Relaxed crystal structures

Mg2Nb2VO8 (C2/c), relaxed in r2SCAN+U:
{"group": "C2/c", "cell": {"a": 18.98, "b": 5.96, "c": 5.142, "beta": 90.92}, "sites": [["Mg", "8f", 0.229, 0.1406, 0.2526], ["Nb", "8f", 0.1162, 0.3319, 0.7522], ["V", "4e", 0, 0.1429, 0.25], ["O", "8f", 0.0597, 0.1251, 0.9087], ["O", "8f", 0.0711, 0.3891, 0.4151], ["O", "8f", 0.1876, 0.3965, 0.0412], ["O", "8f", 0.1908, 0.1453, 0.6133]]}

BaZnV2O7 (P21/c), relaxed in r2SCAN+U:
{"group": "P2_1/c", "cell": {"a": 5.566, "b": 15.182, "c": 8.768, "beta": 122.33}, "sites": [["Ba", "4e", 0.0676, 0.2161, 0.3532], ["Zn", "4e", 0.0734, 0.5495, 0.8669], ["V", "4e", 0.4158, 0.0634, 0.2138], ["V", "4e", 0.4172, 0.6322, 0.6667], ["O", "4e", 0.218, 0.142, 0.7106], ["O", "4e", 0.2228, 0.5535, 0.1306], ["O", "4e", 0.2385, 0.0533, 0.3213], ["O", "4e", 0.2691, 0.7153, 0.5229], ["O", "4e", 0.2988, 0.6368, 0.8081], ["O", "4e", 0.3125, 0.5265, 0.5585], ["O", "4e", 0.35, 0.1619, 0.1207]]}

NaMgVO4 (Cmcm), relaxed in r2SCAN+U:
{"group": "Cmcm", "cell": {"a": 5.608, "b": 8.779, "c": 6.748}, "sites": [["Na", "4c", 0, 0.3169, 0.25], ["Mg", "4a", 0, 0, 0], ["V", "4c", 0, 0.6559, 0.25], ["O", "8f", 0, 0.2271, 0.5537], ["O", "8g", 0.2469, 0.0397, 0.25]]}

NaMgVO4 (Pnma), relaxed in r2SCAN+U:
{"group": "Pnma", "cell": {"a": 9.374, "b": 6.726, "c": 5.232}, "sites": [["Na", "4c", 0.3534, 0.25, 0.9861], ["Mg", "4a", 0, 0, 0], ["V", "4c", 0.1807, 0.25, 0.4771], ["O", "4c", 0.1196, 0.25, 0.7901], ["O", "4c", 0.3665, 0.25, 0.4379], ["O", "8d", 0.1149, 0.0524, 0.319]]}

SrZnV2O7 (P21/c), relaxed in r2SCAN+U:
{"group": "P2_1/c", "cell": {"a": 5.616, "b": 14.444, "c": 8.599, "beta": 122.87}, "sites": [["Sr", "4e", 0.0375, 0.2203, 0.3566], ["Zn", "4e", 0.0556, 0.5434, 0.8507], ["V", "4e", 0.4205, 0.0752, 0.2183], ["V", "4e", 0.4045, 0.6288, 0.6521], ["O", "4e", 0.2328, 0.1424, 0.7296], ["O", "4e", 0.2202, 0.5586, 0.1233], ["O", "4e", 0.2308, 0.0682, 0.3195], ["O", "4e", 0.2273, 0.7118, 0.498], ["O", "4e", 0.288, 0.6319, 0.7962], ["O", "4e", 0.3051, 0.5151, 0.5502], ["O", "4e", 0.3822, 0.1779, 0.1254]]}
